Relaxed crystal structures

CoCr2O7 (C2), relaxed in r2SCAN+U:
{"group": "C2", "cell": {"a": 7.224, "b": 8.066, "c": 4.766, "beta": 103.21}, "sites": [["Co", "2a", 0, 0.356, 0], ["Cr", "4c", 0.1994, -0.0031, 0.4137], ["O", "2b", 0, 0.9039, 0.5], ["O", "4c", 0.3574, 0.0263, 0.7101], ["O", "4c", 0.1369, 0.1726, 0.2593], ["O", "4c", 0.2795, 0.8751, 0.2004]]}

Co2Cr3O12 (C222), relaxed in r2SCAN+U:
{"group": "C222", "cell": {"a": 8.349, "b": 14.21, "c": 4.286}, "sites": [["Co", "4g", 0, 0.3324, 0], ["Cr", "2c", 0.5, 0, 0.5], ["Cr", "4k", 0.25, 0.25, 0.4987], ["O", "8l", 0.0956, 0.2343, 0.7361], ["O", "8l", 0.1033, 0.4319, 0.7378], ["O", "8l", 0.2052, 0.3374, 0.2653]]}

Co2Cr3O12 (P622), no spin, relaxed in r2SCAN+U:
{"group": "P622", "cell": {"a": 8.04, "c": 4.196}, "sites": [["Co", "2c", "1/3", "2/3", 0], ["Cr", "3g", 0.5, 0, 0.5], ["O", "12n", 0.6757, 0.14, 0.2551]]}

Li2CoO2(O2) (P-3m1), relaxed in r2SCAN+U:
{"group": "P-3m1", "cell": {"a": 2.833, "c": 8.289}, "sites": [["Co", "1a", 0, 0, 0], ["Li", "2d", "1/3", "2/3", 0.7175], ["O", "2d", "1/3", "2/3", 0.1225], ["O", "2c", 0, 0, 0.4211]]}

Li3CoO2(O2)2 (R-3m), relaxed in r2SCAN+U:
{"group": "R-3m", "cell": {"a": 2.852, "c": 35.624}, "sites": [["Co", "3a", 0, 0, 0], ["Li", "3b", 0, 0, 0.5], ["Li", "6c", 0, 0, 0.2678], ["O", "6c", 0, 0, 0.3616], ["O", "6c", 0, 0, 0.0976], ["O", "6c", 0, 0, 0.1344]]}
